Relaxed crystal structures

RbBa2Ta3O10 (I4mm), relaxed in r2SCAN:
{"group": "I4mm", "cell": {"a": 3.998, "c": 30.275}, "sites": [["Rb", "2a", 0, 0, 0.7795], ["Ba", "2a", 0, 0, 0.6386], ["Ba", "2a", 0, 0, 0.9222], ["Ta", "2a", 0, 0, 0.0638], ["Ta", "2a", 0, 0, 0.2118], ["Ta", "2a", 0, 0, 0.3473], ["O", "2a", 0, 0, 0.0053], ["O", "2a", 0, 0, 0.1476], ["O", "2a", 0, 0, 0.2792], ["O", "2a", 0, 0, 0.4107], ["O", "4b", 0, 0.5, 0.0762], ["O", "4b", 0, 0.5, 0.211], ["O", "4b", 0, 0.5, 0.3482]]}

RbBa2Ta3O10 (I4mm), relaxed in r2SCAN:
{"group": "I4mm", "cell": {"a": 3.93, "c": 33.222}, "sites": [["Rb", "2a", 0, 0, 0.6391], ["Ba", "2a", 0, 0, 0.7936], ["Ba", "2a", 0, 0, 0.9344], ["Ta", "2a", 0, 0, 0.0618], ["Ta", "2a", 0, 0, 0.2231], ["Ta", "2a", 0, 0, 0.3617], ["O", "2a", 0, 0, 0.0082], ["O", "2a", 0, 0, 0.1697], ["O", "2a", 0, 0, 0.3013], ["O", "2a", 0, 0, 0.4203], ["O", "4b", 0, 0.5, 0.0755], ["O", "4b", 0, 0.5, 0.2344], ["O", "4b", 0, 0.5, 0.3612]]}

KBa2Ta3O10 (I4mm), relaxed in r2SCAN:
{"group": "I4mm", "cell": {"a": 3.981, "c": 30.255}, "sites": [["K", "2a", 0, 0, 0.7799], ["Ba", "2a", 0, 0, 0.6396], ["Ba", "2a", 0, 0, 0.9222], ["Ta", "2a", 0, 0, 0.064], ["Ta", "2a", 0, 0, 0.2131], ["Ta", "2a", 0, 0, 0.3468], ["O", "2a", 0, 0, 0.0055], ["O", "2a", 0, 0, 0.1487], ["O", "2a", 0, 0, 0.2797], ["O", "2a", 0, 0, 0.4105], ["O", "4b", 0, 0.5, 0.0767], ["O", "4b", 0, 0.5, 0.2129], ["O", "4b", 0, 0.5, 0.3472]]}

RbBa2Ta3O10 (Amm2), relaxed in r2SCAN:
{"group": "Amm2", "cell": {"a": 3.996, "b": 4.01, "c": 28.955}, "sites": [["Rb", "2b", 0.5, 0, 0.7852], ["Ba", "2b", 0.5, 0, 0.6396], ["Ba", "2b", 0.5, 0, 0.9396], ["Ta", "2a", 0, 0, 0.0634], ["Ta", "2a", 0, 0, 0.2147], ["Ta", "2a", 0, 0, 0.357], ["O", "2a", 0, 0, 0.0013], ["O", "2a", 0, 0, 0.1452], ["O", "2a", 0, 0, 0.2824], ["O", "2a", 0, 0, 0.4216], ["O", "2b", 0.5, 0, 0.073], ["O", "2a", 0, 0, 0.5738], ["O", "2b", 0.5, 0, 0.2119], ["O", "2a", 0, 0, 0.712], ["O", "2b", 0.5, 0, 0.3561], ["O", "2a", 0, 0, 0.8557]]}

NaBa2Ta3O10 (I-4m2), relaxed in r2SCAN:
{"group": "I-4m2", "cell": {"a": 3.957, "c": 30.388}, "sites": [["Na", "2c", 0, 0.5, 0.25], ["Ba", "4e", 0, 0, 0.4249], ["Ta", "2a", 0, 0, 0], ["Ta", "4e", 0, 0, 0.1514], ["O", "4e", 0, 0, 0.0649], ["O", "4e", 0, 0, 0.2095], ["O", "4f", 0, 0.5, 0.0001], ["O", "4f", 0, 0.5, 0.1387], ["O", "4f", 0, 0.5, 0.8621]]}
